Relaxed structures from a DFT study of these cases:
- a 2-atom Pd cluster on bare TiN(111), ending in Ti
- a single Pd adatom on bare TiN(111), ending in Ti
- a 3-atom Pd cluster on bare TiN(111), ending in Ti
- a 4-atom Pd cluster on bare TiN(111), ending in Ti
- a 5-atom Pd cluster on bare TiN(111), ending in Ti
- a 6-atom Pd cluster on bare TiN(111), ending in Ti

They can include metastable forms and reference structures, such as a clean host or a free molecule. Learned potentials proposed many of the starting structures, and made any amorphous part.

A slab (N36O12Pd5Ti48), relaxed in PBEsol with the first 48 atoms held:
101
Lattice="10.3475 0 0 -5.1737 8.9612 0 0 0 26.7" pbc="T T F"
O 1.725 0 2
O 6.898 0 2
O -0.862 1.494 2
O 4.311 1.494 2
O 1.725 2.987 2
O 6.898 2.987 2
O -0.862 4.481 2
O 4.311 4.481 2
O -3.449 5.974 2
O 1.725 5.974 2
O -0.862 7.468 2
O 4.311 7.468 2
Ti 3.449 0 2.95
Ti 8.623 0 2.95
Ti 0.862 1.494 2.95
Ti 6.036 1.494 2.95
Ti -1.725 2.987 2.95
Ti 3.449 2.987 2.95
Ti 0.862 4.481 2.95
Ti 6.036 4.481 2.95
Ti -1.725 5.974 2.95
Ti 3.449 5.974 2.95
Ti -4.312 7.468 2.95
Ti 0.862 7.468 2.95
N 0 0 4.17
N 5.174 0 4.17
N 2.587 1.494 4.17
N 7.761 1.494 4.17
N 0 2.987 4.17
N 5.174 2.987 4.17
N -2.587 4.481 4.17
N 2.587 4.481 4.17
N 0 5.974 4.17
N 5.174 5.974 4.17
N -2.587 7.468 4.17
N 2.587 7.468 4.17
Ti 1.725 0 5.389
Ti 6.898 0 5.389
Ti -0.862 1.494 5.389
Ti 4.311 1.494 5.389
Ti 1.725 2.987 5.389
Ti 6.898 2.987 5.389
Ti -0.862 4.481 5.389
Ti 4.311 4.481 5.389
Ti -3.449 5.974 5.389
Ti 1.725 5.974 5.389
Ti -0.862 7.468 5.389
Ti 4.311 7.468 5.389
N 3.45 0.007 6.611
N 8.621 0 6.617
N 0.862 1.487 6.617
N 6.041 1.502 6.608
N -1.714 2.985 6.611
N 3.45 2.986 6.617
N 0.868 4.468 6.615
N 6.029 4.488 6.611
N -1.724 5.975 6.598
N 3.444 5.971 6.617
N 0.867 7.472 6.611
N 6.023 7.467 6.615
Ti 5.178 0.009 7.831
Ti 2.591 1.503 7.845
Ti 7.776 1.493 7.838
Ti 5.165 3 7.838
Ti 7.759 4.478 7.819
Ti 0.004 5.967 7.816
Ti -2.595 7.468 7.816
Ti 2.594 7.476 7.844
Ti 0.013 2.975 7.854
Ti 2.591 4.46 7.854
Ti 5.157 5.979 7.854
Ti 5.154 8.955 7.855
N 6.908 3.004 9.038
N -0.85 4.466 9.041
N 1.727 5.966 9.021
N 6.88 5.977 9.041
N -0.859 7.475 9.002
N -3.456 8.959 9.022
N 6.907 0.007 9.058
N 4.312 1.504 9.06
N 9.487 1.478 9.087
N 1.735 2.985 9.094
N 4.297 4.475 9.086
N 4.304 7.476 9.094
Ti 6.04 1.501 10.135
Ti -1.737 5.953 10.082
Ti 8.608 0.007 10.18
Ti 0.88 1.463 10.17
Ti -1.736 3.016 10.161
Ti 3.461 2.979 10.179
Ti 0.876 4.51 10.19
Ti 6.067 4.486 10.161
Ti 3.413 5.974 10.17
Ti -4.293 7.494 10.19
Ti 0.826 7.475 10.171
Ti -1.699 8.934 10.177
Pd -2.565 4.525 12.044
Pd 5.344 0.237 12.107
Pd 1.592 6.095 12.082
Pd -3.291 8.908 12.083
Pd -1.177 6.939 12.17

A slab (N36O12Pd5Ti48, net moment 4.5 μB), relaxed in r2SCAN+rVV10 with the first 48 atoms held:
101
Lattice="10.3475 0 0 -5.1737 8.9612 0 0 0 26.7" pbc="T T F"
O 1.725 0 2
O 6.898 0 2
O -0.862 1.494 2
O 4.311 1.494 2
O 1.725 2.987 2
O 6.898 2.987 2
O -0.862 4.481 2
O 4.311 4.481 2
O -3.449 5.974 2
O 1.725 5.974 2
O -0.862 7.468 2
O 4.311 7.468 2
Ti 3.449 0 2.95
Ti 8.623 0 2.95
Ti 0.862 1.494 2.95
Ti 6.036 1.494 2.95
Ti -1.725 2.987 2.95
Ti 3.449 2.987 2.95
Ti 0.862 4.481 2.95
Ti 6.036 4.481 2.95
Ti -1.725 5.974 2.95
Ti 3.449 5.974 2.95
Ti -4.312 7.468 2.95
Ti 0.862 7.468 2.95
N 0 0 4.17
N 5.174 0 4.17
N 2.587 1.494 4.17
N 7.761 1.494 4.17
N 0 2.987 4.17
N 5.174 2.987 4.17
N -2.587 4.481 4.17
N 2.587 4.481 4.17
N 0 5.974 4.17
N 5.174 5.974 4.17
N -2.587 7.468 4.17
N 2.587 7.468 4.17
Ti 1.725 0 5.389
Ti 6.898 0 5.389
Ti -0.862 1.494 5.389
Ti 4.311 1.494 5.389
Ti 1.725 2.987 5.389
Ti 6.898 2.987 5.389
Ti -0.862 4.481 5.389
Ti 4.311 4.481 5.389
Ti -3.449 5.974 5.389
Ti 1.725 5.974 5.389
Ti -0.862 7.468 5.389
Ti 4.311 7.468 5.389
N 3.45 0 6.628
N 8.627 0.004 6.625
N 0.865 1.497 6.627
N 6.041 1.49 6.627
N -1.725 2.988 6.628
N 3.453 2.982 6.621
N 0.856 4.481 6.621
N 6.036 4.478 6.622
N -1.73 5.976 6.627
N 3.45 5.975 6.62
N -4.311 7.473 6.625
N 0.86 7.466 6.622
Ti 2.582 4.472 7.838
Ti 0.005 0.009 7.857
Ti 2.589 1.492 7.868
Ti 7.765 1.495 7.867
Ti -0.002 2.989 7.868
Ti 5.18 2.979 7.863
Ti 7.755 4.482 7.859
Ti -0.011 5.976 7.863
Ti 5.179 5.98 7.853
Ti -2.587 7.472 7.867
Ti 2.589 7.475 7.853
Ti 0.004 8.958 7.859
N 1.733 0.012 9.085
N 6.914 0.004 9.082
N -0.857 1.507 9.085
N 4.319 1.481 9.084
N 1.717 2.975 9.073
N 6.904 2.971 9.085
N -0.877 4.481 9.084
N 4.319 4.468 9.059
N -3.454 5.99 9.082
N 1.709 5.975 9.059
N -0.879 7.465 9.085
N 4.321 7.484 9.07
Ti 0.866 1.499 10.212
Ti 6.033 1.488 10.23
Ti 3.451 2.995 10.21
Ti 8.616 2.991 10.22
Ti 0.868 4.487 10.21
Ti 6.028 4.476 10.218
Ti -1.728 5.969 10.23
Ti 3.449 5.975 10.193
Ti 0.862 7.458 10.218
Ti 6.028 7.466 10.22
Ti -1.718 8.957 10.22
Ti 3.451 8.953 10.22
Pd 5.09 3.111 12.12
Pd 0.151 5.963 12.12
Pd 5.12 5.981 12.136
Pd 2.62 7.425 12.137
Pd 2.613 4.525 12.175

A slab (N36O12Pd5Ti48, net moment 0.9 μB), relaxed in RPBE with the first 48 atoms held:
101
Lattice="10.3475 0 0 -5.1737 8.9612 0 0 0 26.7" pbc="T T F"
O 1.725 0 2
O 6.898 0 2
O -0.862 1.494 2
O 4.311 1.494 2
O 1.725 2.987 2
O 6.898 2.987 2
O -0.862 4.481 2
O 4.311 4.481 2
O -3.449 5.974 2
O 1.725 5.974 2
O -0.862 7.468 2
O 4.311 7.468 2
Ti 3.449 0 2.95
Ti 8.623 0 2.95
Ti 0.862 1.494 2.95
Ti 6.036 1.494 2.95
Ti -1.725 2.987 2.95
Ti 3.449 2.987 2.95
Ti 0.862 4.481 2.95
Ti 6.036 4.481 2.95
Ti -1.725 5.974 2.95
Ti 3.449 5.974 2.95
Ti -4.312 7.468 2.95
Ti 0.862 7.468 2.95
N 0 0 4.17
N 5.174 0 4.17
N 2.587 1.494 4.17
N 7.761 1.494 4.17
N 0 2.987 4.17
N 5.174 2.987 4.17
N -2.587 4.481 4.17
N 2.587 4.481 4.17
N 0 5.974 4.17
N 5.174 5.974 4.17
N -2.587 7.468 4.17
N 2.587 7.468 4.17
Ti 1.725 0 5.389
Ti 6.898 0 5.389
Ti -0.862 1.494 5.389
Ti 4.311 1.494 5.389
Ti 1.725 2.987 5.389
Ti 6.898 2.987 5.389
Ti -0.862 4.481 5.389
Ti 4.311 4.481 5.389
Ti -3.449 5.974 5.389
Ti 1.725 5.974 5.389
Ti -0.862 7.468 5.389
Ti 4.311 7.468 5.389
N 3.451 0 6.662
N 8.628 0.001 6.66
N 0.865 1.498 6.661
N 6.041 1.49 6.661
N -1.726 2.989 6.662
N 3.452 2.984 6.657
N 0.858 4.481 6.657
N 6.035 4.477 6.659
N -1.731 5.977 6.661
N 3.449 5.973 6.655
N -4.313 7.473 6.66
N 0.86 7.465 6.659
Ti 0.007 0.012 7.913
Ti 2.592 1.492 7.922
Ti 7.77 1.495 7.92
Ti -0.004 2.99 7.922
Ti 5.18 2.978 7.92
Ti 2.583 4.474 7.904
Ti 7.753 4.48 7.914
Ti -0.011 5.975 7.92
Ti 5.175 5.976 7.912
Ti -2.59 7.477 7.92
Ti 2.588 7.469 7.912
Ti 0.003 8.954 7.914
N 4.317 4.471 9.14
N 1.714 5.974 9.14
N 4.319 7.481 9.15
N 1.734 0.015 9.168
N 6.914 -0.001 9.159
N -0.855 1.509 9.169
N 4.318 1.476 9.165
N 1.718 2.975 9.158
N 6.907 2.973 9.164
N -0.88 4.478 9.165
N -3.458 5.987 9.159
N -0.879 7.468 9.164
Ti 0.866 1.499 10.292
Ti 6.038 1.49 10.316
Ti 3.46 2.999 10.313
Ti 8.616 2.989 10.308
Ti 0.867 4.496 10.313
Ti 6.017 4.474 10.318
Ti -1.729 5.974 10.316
Ti 3.448 5.972 10.312
Ti 0.866 7.448 10.318
Ti 6.027 7.464 10.308
Ti -1.719 8.956 10.308
Ti 3.45 8.952 10.308
Pd 5.139 3.046 12.297
Pd 0.067 5.974 12.297
Pd 5.178 6.005 12.314
Pd 2.611 7.483 12.314
Pd 2.6 4.505 12.351

A slab (N36O12Pd5Ti48, net moment 5.1 μB), relaxed in r2SCAN+rVV10 with the first 48 atoms held:
101
Lattice="10.3475 0 0 -5.1737 8.9612 0 0 0 26.7" pbc="T T F"
O 1.725 0 2
O 6.898 0 2
O -0.862 1.494 2
O 4.311 1.494 2
O 1.725 2.987 2
O 6.898 2.987 2
O -0.862 4.481 2
O 4.311 4.481 2
O -3.449 5.974 2
O 1.725 5.974 2
O -0.862 7.468 2
O 4.311 7.468 2
Ti 3.449 0 2.95
Ti 8.623 0 2.95
Ti 0.862 1.494 2.95
Ti 6.036 1.494 2.95
Ti -1.725 2.987 2.95
Ti 3.449 2.987 2.95
Ti 0.862 4.481 2.95
Ti 6.036 4.481 2.95
Ti -1.725 5.974 2.95
Ti 3.449 5.974 2.95
Ti -4.312 7.468 2.95
Ti 0.862 7.468 2.95
N 0 0 4.17
N 5.174 0 4.17
N 2.587 1.494 4.17
N 7.761 1.494 4.17
N 0 2.987 4.17
N 5.174 2.987 4.17
N -2.587 4.481 4.17
N 2.587 4.481 4.17
N 0 5.974 4.17
N 5.174 5.974 4.17
N -2.587 7.468 4.17
N 2.587 7.468 4.17
Ti 1.725 0 5.389
Ti 6.898 0 5.389
Ti -0.862 1.494 5.389
Ti 4.311 1.494 5.389
Ti 1.725 2.987 5.389
Ti 6.898 2.987 5.389
Ti -0.862 4.481 5.389
Ti 4.311 4.481 5.389
Ti -3.449 5.974 5.389
Ti 1.725 5.974 5.389
Ti -0.862 7.468 5.389
Ti 4.311 7.468 5.389
N 3.451 0.002 6.623
N 0.857 1.495 6.625
N 6.036 1.49 6.621
N 3.45 2.987 6.623
N 8.62 2.986 6.626
N 0.86 4.477 6.626
N 6.04 4.486 6.62
N -1.722 5.98 6.626
N 3.452 5.973 6.624
N -4.309 7.475 6.626
N 0.863 7.463 6.625
N 3.445 8.957 6.628
Ti 5.186 2.994 7.848
Ti 10.34 0.003 7.86
Ti 2.575 1.494 7.859
Ti 7.757 1.49 7.867
Ti -0.011 2.985 7.86
Ti -2.58 4.489 7.855
Ti 2.583 4.477 7.854
Ti 0.005 5.967 7.865
Ti 5.181 5.986 7.861
Ti -2.587 7.478 7.866
Ti 2.584 7.455 7.858
Ti 0.005 8.952 7.861
N 1.715 0.009 9.081
N 4.311 1.497 9.069
N 9.467 1.491 9.084
N 1.71 2.98 9.072
N 6.909 2.988 9.065
N -0.859 4.482 9.09
N 4.321 4.489 9.063
N -3.437 5.99 9.077
N 1.716 5.962 9.077
N -0.85 7.461 9.079
N 4.314 7.467 9.089
N 1.73 8.953 9.078
Ti 0.87 1.486 10.206
Ti 6.023 1.503 10.243
Ti 3.451 2.978 10.248
Ti 8.607 2.983 10.202
Ti 0.882 4.469 10.207
Ti 6.036 4.488 10.193
Ti -1.718 5.99 10.208
Ti 3.46 5.957 10.209
Ti -4.305 7.458 10.235
Ti 0.864 7.483 10.212
Ti 3.441 8.955 10.219
Ti 3.459 0.021 10.254
Pd 2.654 1.52 12.136
Pd 5.069 5.813 12.109
Pd 5.13 0.16 12.151
Pd 5.098 2.965 12.18
Pd 4.261 1.528 14.225

A slab (N36O12Pd5Ti48, net moment 0.8 μB), relaxed in RPBE with the first 48 atoms held:
101
Lattice="10.3475 0 0 -5.1737 8.9612 0 0 0 26.7" pbc="T T F"
O 1.725 0 2
O 6.898 0 2
O -0.862 1.494 2
O 4.311 1.494 2
O 1.725 2.987 2
O 6.898 2.987 2
O -0.862 4.481 2
O 4.311 4.481 2
O -3.449 5.974 2
O 1.725 5.974 2
O -0.862 7.468 2
O 4.311 7.468 2
Ti 3.449 0 2.95
Ti 8.623 0 2.95
Ti 0.862 1.494 2.95
Ti 6.036 1.494 2.95
Ti -1.725 2.987 2.95
Ti 3.449 2.987 2.95
Ti 0.862 4.481 2.95
Ti 6.036 4.481 2.95
Ti -1.725 5.974 2.95
Ti 3.449 5.974 2.95
Ti -4.312 7.468 2.95
Ti 0.862 7.468 2.95
N 0 0 4.17
N 5.174 0 4.17
N 2.587 1.494 4.17
N 7.761 1.494 4.17
N 0 2.987 4.17
N 5.174 2.987 4.17
N -2.587 4.481 4.17
N 2.587 4.481 4.17
N 0 5.974 4.17
N 5.174 5.974 4.17
N -2.587 7.468 4.17
N 2.587 7.468 4.17
Ti 1.725 0 5.389
Ti 6.898 0 5.389
Ti -0.862 1.494 5.389
Ti 4.311 1.494 5.389
Ti 1.725 2.987 5.389
Ti 6.898 2.987 5.389
Ti -0.862 4.481 5.389
Ti 4.311 4.481 5.389
Ti -3.449 5.974 5.389
Ti 1.725 5.974 5.389
Ti -0.862 7.468 5.389
Ti 4.311 7.468 5.389
N 3.451 0.002 6.658
N 0.859 1.496 6.66
N 6.036 1.491 6.656
N 3.45 2.987 6.657
N 8.618 2.987 6.66
N 0.862 4.474 6.66
N 6.04 4.484 6.656
N -1.721 5.979 6.66
N 3.454 5.972 6.658
N -4.31 7.476 6.659
N 0.862 7.464 6.66
N 3.444 8.956 6.661
Ti 10.337 0.008 7.915
Ti 2.577 1.497 7.918
Ti 7.757 1.49 7.921
Ti -0.015 2.984 7.917
Ti 5.187 2.992 7.909
Ti -2.58 4.492 7.912
Ti 2.587 4.479 7.914
Ti 0.006 5.963 7.918
Ti 5.187 5.987 7.916
Ti 2.586 7.45 7.915
Ti -2.586 7.476 7.918
Ti 0.004 8.952 7.922
N 4.311 1.495 9.143
N 4.317 4.487 9.143
N 1.716 0.012 9.156
N 9.462 1.491 9.166
N 1.713 2.983 9.155
N 6.912 2.99 9.15
N -0.861 4.482 9.171
N -3.431 5.991 9.164
N 1.72 5.954 9.162
N -0.853 7.458 9.156
N 4.312 7.472 9.164
N 1.731 8.952 9.156
Ti 3.461 0.025 10.35
Ti 0.864 1.488 10.298
Ti 6.015 1.5 10.344
Ti 3.463 2.965 10.349
Ti 8.61 2.985 10.286
Ti 0.874 4.466 10.291
Ti 6.025 4.494 10.291
Ti -1.709 5.992 10.298
Ti 3.473 5.962 10.31
Ti -4.31 7.464 10.322
Ti 0.863 7.474 10.299
Ti 3.434 8.958 10.308
Pd 5.143 0.115 12.314
Pd 2.635 1.51 12.308
Pd 5.087 5.885 12.278
Pd 5.121 2.958 12.354
Pd 4.274 1.496 14.469

A slab (N36O12Pd6Ti48), relaxed in PBEsol with the first 48 atoms held:
102
Lattice="10.3475 0 0 -5.1737 8.9612 0 0 0 26.7" pbc="T T F"
O 1.725 0 2
O 6.898 0 2
O -0.862 1.494 2
O 4.311 1.494 2
O 1.725 2.987 2
O 6.898 2.987 2
O -0.862 4.481 2
O 4.311 4.481 2
O -3.449 5.974 2
O 1.725 5.974 2
O -0.862 7.468 2
O 4.311 7.468 2
Ti 3.449 0 2.95
Ti 8.623 0 2.95
Ti 0.862 1.494 2.95
Ti 6.036 1.494 2.95
Ti -1.725 2.987 2.95
Ti 3.449 2.987 2.95
Ti 0.862 4.481 2.95
Ti 6.036 4.481 2.95
Ti -1.725 5.974 2.95
Ti 3.449 5.974 2.95
Ti -4.312 7.468 2.95
Ti 0.862 7.468 2.95
N 0 0 4.17
N 5.174 0 4.17
N 2.587 1.494 4.17
N 7.761 1.494 4.17
N 0 2.987 4.17
N 5.174 2.987 4.17
N -2.587 4.481 4.17
N 2.587 4.481 4.17
N 0 5.974 4.17
N 5.174 5.974 4.17
N -2.587 7.468 4.17
N 2.587 7.468 4.17
Ti 1.725 0 5.389
Ti 6.898 0 5.389
Ti -0.862 1.494 5.389
Ti 4.311 1.494 5.389
Ti 1.725 2.987 5.389
Ti 6.898 2.987 5.389
Ti -0.862 4.481 5.389
Ti 4.311 4.481 5.389
Ti -3.449 5.974 5.389
Ti 1.725 5.974 5.389
Ti -0.862 7.468 5.389
Ti 4.311 7.468 5.389
N 3.441 0.003 6.618
N 8.624 0.003 6.601
N 0.866 1.507 6.612
N 6.026 1.493 6.613
N -1.715 2.997 6.612
N 3.45 2.989 6.613
N 0.868 4.49 6.618
N 6.042 4.475 6.618
N -1.723 5.976 6.613
N 3.458 5.969 6.613
N -4.307 7.459 6.613
N 0.853 7.473 6.613
Ti 0.001 0.002 7.811
Ti 7.762 1.496 7.812
Ti -2.573 4.492 7.85
Ti 2.601 4.471 7.849
Ti -0.015 5.982 7.849
Ti 2.588 7.469 7.812
Ti 5.152 0.002 7.852
Ti 2.59 1.512 7.85
Ti 0.012 3.009 7.852
Ti 5.158 2.983 7.851
Ti 5.186 5.956 7.852
Ti -2.583 7.452 7.851
N 1.728 0.003 9.012
N 6.902 0.003 9.004
N -0.861 1.496 9.003
N 6.899 2.991 9.012
N 1.725 5.976 9.012
N 4.312 7.472 9.004
N 4.3 1.501 9.09
N 1.735 2.999 9.087
N -0.857 4.496 9.087
N 4.315 4.471 9.088
N -3.438 5.968 9.09
N -0.872 7.466 9.088
Ti 3.407 0.004 10.173
Ti 8.628 0.009 10.157
Ti 0.844 1.492 10.159
Ti 6.058 1.486 10.16
Ti 3.45 2.994 10.179
Ti 8.63 2.97 10.159
Ti 6.06 4.446 10.173
Ti 0.887 4.524 10.177
Ti -1.719 5.978 10.179
Ti 3.456 6.004 10.159
Ti 0.885 7.489 10.16
Ti 6.018 7.483 10.16
Pd 1.511 0.007 12.078
Pd 6.975 0.008 12.132
Pd 9.459 1.444 12.134
Pd 7.013 2.801 12.078
Pd 1.842 6.172 12.073
Pd 4.285 7.536 12.132

A slab (N36O12Pd6Ti48), relaxed in PBEsol with the first 48 atoms held:
102
Lattice="10.3475 0 0 -5.1737 8.9612 0 0 0 26.7" pbc="T T F"
O 1.725 0 2
O 6.898 0 2
O -0.862 1.494 2
O 4.311 1.494 2
O 1.725 2.987 2
O 6.898 2.987 2
O -0.862 4.481 2
O 4.311 4.481 2
O -3.449 5.974 2
O 1.725 5.974 2
O -0.862 7.468 2
O 4.311 7.468 2
Ti 3.449 0 2.95
Ti 8.623 0 2.95
Ti 0.862 1.494 2.95
Ti 6.036 1.494 2.95
Ti -1.725 2.987 2.95
Ti 3.449 2.987 2.95
Ti 0.862 4.481 2.95
Ti 6.036 4.481 2.95
Ti -1.725 5.974 2.95
Ti 3.449 5.974 2.95
Ti -4.312 7.468 2.95
Ti 0.862 7.468 2.95
N 0 0 4.17
N 5.174 0 4.17
N 2.587 1.494 4.17
N 7.761 1.494 4.17
N 0 2.987 4.17
N 5.174 2.987 4.17
N -2.587 4.481 4.17
N 2.587 4.481 4.17
N 0 5.974 4.17
N 5.174 5.974 4.17
N -2.587 7.468 4.17
N 2.587 7.468 4.17
Ti 1.725 0 5.389
Ti 6.898 0 5.389
Ti -0.862 1.494 5.389
Ti 4.311 1.494 5.389
Ti 1.725 2.987 5.389
Ti 6.898 2.987 5.389
Ti -0.862 4.481 5.389
Ti 4.311 4.481 5.389
Ti -3.449 5.974 5.389
Ti 1.725 5.974 5.389
Ti -0.862 7.468 5.389
Ti 4.311 7.468 5.389
N 3.454 0.009 6.615
N 8.621 0.008 6.608
N 0.87 1.506 6.615
N 6.04 1.489 6.616
N -1.718 2.983 6.616
N 3.458 2.988 6.612
N 0.856 4.483 6.616
N 6.042 4.476 6.608
N -1.725 5.97 6.612
N 3.445 5.978 6.605
N -4.31 7.475 6.603
N 0.851 7.47 6.615
Ti -0.007 0.021 7.826
Ti 5.188 2.977 7.847
Ti 2.579 4.469 7.827
Ti 7.765 4.466 7.848
Ti 5.176 5.975 7.809
Ti -2.572 7.47 7.827
Ti 2.574 7.485 7.825
Ti 2.604 1.514 7.853
Ti 7.766 1.488 7.858
Ti 0.009 2.992 7.866
Ti -0.023 5.971 7.855
Ti -0.006 8.959 7.866
N 1.726 0.009 9.005
N 4.31 4.469 8.998
N -3.432 5.973 8.998
N 1.721 5.979 9.009
N 4.304 7.486 8.986
N 6.895 0.009 9.082
N -0.862 1.503 9.081
N 4.313 1.496 9.088
N 1.731 2.991 9.086
N 6.905 2.981 9.082
N -0.859 4.481 9.089
N -0.865 7.468 9.087
Ti 3.468 5.981 10.133
Ti 6.031 7.46 10.133
Ti 3.405 0.001 10.177
Ti 0.882 1.471 10.172
Ti 6.031 1.501 10.156
Ti -1.721 2.998 10.157
Ti 3.469 3.014 10.178
Ti 0.894 4.522 10.181
Ti 6.028 4.511 10.164
Ti -1.748 5.975 10.178
Ti 0.882 7.446 10.174
Ti 3.466 8.944 10.165
Pd 4.373 4.596 12.089
Pd 1.859 6.028 12.078
Pd 6.772 5.98 12.099
Pd 4.317 7.48 12.078
Pd -3.535 8.871 12.075
Pd 5.079 6.105 14.135

A slab (N36O12Pd6Ti48), relaxed in PBEsol with the first 48 atoms held:
102
Lattice="10.3475 0 0 -5.1737 8.9612 0 0 0 26.7" pbc="T T F"
O 1.725 0 2
O 6.898 0 2
O -0.862 1.494 2
O 4.311 1.494 2
O 1.725 2.987 2
O 6.898 2.987 2
O -0.862 4.481 2
O 4.311 4.481 2
O -3.449 5.974 2
O 1.725 5.974 2
O -0.862 7.468 2
O 4.311 7.468 2
Ti 3.449 0 2.95
Ti 8.623 0 2.95
Ti 0.862 1.494 2.95
Ti 6.036 1.494 2.95
Ti -1.725 2.987 2.95
Ti 3.449 2.987 2.95
Ti 0.862 4.481 2.95
Ti 6.036 4.481 2.95
Ti -1.725 5.974 2.95
Ti 3.449 5.974 2.95
Ti -4.312 7.468 2.95
Ti 0.862 7.468 2.95
N 0 0 4.17
N 5.174 0 4.17
N 2.587 1.494 4.17
N 7.761 1.494 4.17
N 0 2.987 4.17
N 5.174 2.987 4.17
N -2.587 4.481 4.17
N 2.587 4.481 4.17
N 0 5.974 4.17
N 5.174 5.974 4.17
N -2.587 7.468 4.17
N 2.587 7.468 4.17
Ti 1.725 0 5.389
Ti 6.898 0 5.389
Ti -0.862 1.494 5.389
Ti 4.311 1.494 5.389
Ti 1.725 2.987 5.389
Ti 6.898 2.987 5.389
Ti -0.862 4.481 5.389
Ti 4.311 4.481 5.389
Ti -3.449 5.974 5.389
Ti 1.725 5.974 5.389
Ti -0.862 7.468 5.389
Ti 4.311 7.468 5.389
N 8.627 0.007 6.615
N 0.868 1.49 6.61
N 6.036 1.494 6.616
N 3.451 2.982 6.61
N 8.617 2.99 6.61
N 0.863 4.482 6.606
N 6.03 4.482 6.615
N -1.73 5.973 6.61
N 3.451 5.982 6.61
N -4.311 7.469 6.616
N 0.868 7.473 6.61
N -1.72 8.956 6.615
Ti 0.004 0.003 7.843
Ti 2.596 1.48 7.84
Ti 7.761 1.498 7.843
Ti -0.005 2.978 7.818
Ti 5.169 2.985 7.843
Ti 2.598 4.481 7.82
Ti 7.744 4.481 7.84
Ti -0.006 5.984 7.82
Ti 5.17 5.976 7.844
Ti -2.587 7.462 7.843
Ti 2.595 7.481 7.841
Ti 0.004 8.959 7.844
N 1.731 2.978 9.025
N -0.873 4.482 9.025
N 1.731 5.986 9.025
N 6.903 0.017 9.068
N 4.324 1.484 9.068
N 9.481 1.486 9.055
N 6.883 2.984 9.068
N 4.322 4.482 9.056
N 6.883 5.98 9.068
N -0.866 7.478 9.056
N 4.324 7.481 9.068
N -3.444 8.947 9.068
Ti 0.864 4.484 10.147
Ti 3.441 0.022 10.176
Ti 0.871 1.516 10.161
Ti 6.038 1.496 10.169
Ti -1.71 3.006 10.161
Ti 3.431 2.993 10.164
Ti 6.059 4.484 10.176
Ti -1.71 5.961 10.164
Ti 3.431 5.975 10.164
Ti -4.31 7.471 10.168
Ti 0.872 7.453 10.164
Ti 3.441 8.947 10.177
Pd 2.475 1.684 12.085
Pd 0.039 3.056 12.133
Pd -2.368 4.479 12.085
Pd 2.5 4.477 12.133
Pd 0.038 5.897 12.133
Pd 2.472 7.271 12.085

A slab (N36O12Pd6Ti48), relaxed in PBEsol with the first 48 atoms held:
102
Lattice="10.3475 0 0 -5.1737 8.9612 0 0 0 26.7" pbc="T T F"
O 1.725 0 2
O 6.898 0 2
O -0.862 1.494 2
O 4.311 1.494 2
O 1.725 2.987 2
O 6.898 2.987 2
O -0.862 4.481 2
O 4.311 4.481 2
O -3.449 5.974 2
O 1.725 5.974 2
O -0.862 7.468 2
O 4.311 7.468 2
Ti 3.449 0 2.95
Ti 8.623 0 2.95
Ti 0.862 1.494 2.95
Ti 6.036 1.494 2.95
Ti -1.725 2.987 2.95
Ti 3.449 2.987 2.95
Ti 0.862 4.481 2.95
Ti 6.036 4.481 2.95
Ti -1.725 5.974 2.95
Ti 3.449 5.974 2.95
Ti -4.312 7.468 2.95
Ti 0.862 7.468 2.95
N 0 0 4.17
N 5.174 0 4.17
N 2.587 1.494 4.17
N 7.761 1.494 4.17
N 0 2.987 4.17
N 5.174 2.987 4.17
N -2.587 4.481 4.17
N 2.587 4.481 4.17
N 0 5.974 4.17
N 5.174 5.974 4.17
N -2.587 7.468 4.17
N 2.587 7.468 4.17
Ti 1.725 0 5.389
Ti 6.898 0 5.389
Ti -0.862 1.494 5.389
Ti 4.311 1.494 5.389
Ti 1.725 2.987 5.389
Ti 6.898 2.987 5.389
Ti -0.862 4.481 5.389
Ti 4.311 4.481 5.389
Ti -3.449 5.974 5.389
Ti 1.725 5.974 5.389
Ti -0.862 7.468 5.389
Ti 4.311 7.468 5.389
N 3.443 0.001 6.607
N 0.856 1.487 6.615
N 6.039 1.499 6.601
N -1.719 2.996 6.612
N 3.447 2.986 6.611
N 0.863 4.478 6.615
N 6.041 4.49 6.612
N -1.721 5.98 6.612
N 3.446 5.965 6.615
N 0.866 7.463 6.608
N 6.033 7.467 6.615
N 3.449 8.959 6.611
Ti 5.178 0.008 7.808
Ti 2.579 1.495 7.839
Ti 7.771 1.503 7.828
Ti 0.007 2.988 7.845
Ti 5.176 3.001 7.828
Ti -2.579 4.495 7.841
Ti 2.58 4.463 7.841
Ti 0.009 5.965 7.842
Ti 5.171 5.981 7.845
Ti -2.599 7.471 7.842
Ti 2.592 7.461 7.839
Ti 5.162 8.946 7.84
N 4.3 1.504 9.025
N 6.912 3.01 9.04
N -0.861 7.471 9.034
N 1.739 8.956 9.025
N 1.714 0 9.059
N -0.856 1.495 9.065
N 1.712 2.97 9.075
N -0.851 4.479 9.064
N 4.31 4.487 9.065
N 1.73 5.965 9.059
N 6.891 5.983 9.064
N 4.303 7.449 9.075
Ti 6.038 1.498 10.109
Ti 8.601 0.013 10.156
Ti 0.864 1.479 10.16
Ti 3.472 2.975 10.156
Ti 8.608 2.969 10.177
Ti 0.844 4.504 10.166
Ti 6.027 4.459 10.177
Ti -1.706 6.007 10.202
Ti 3.436 5.968 10.16
Ti -4.282 7.464 10.166
Ti 0.841 7.483 10.188
Ti -1.701 8.95 10.188
Pd 7.664 1.378 12.056
Pd 5.122 2.846 12.056
Pd -0.023 6.157 12.107
Pd -2.417 7.539 12.108
Pd -0.005 8.952 12.163
Pd -0.834 7.516 14.193
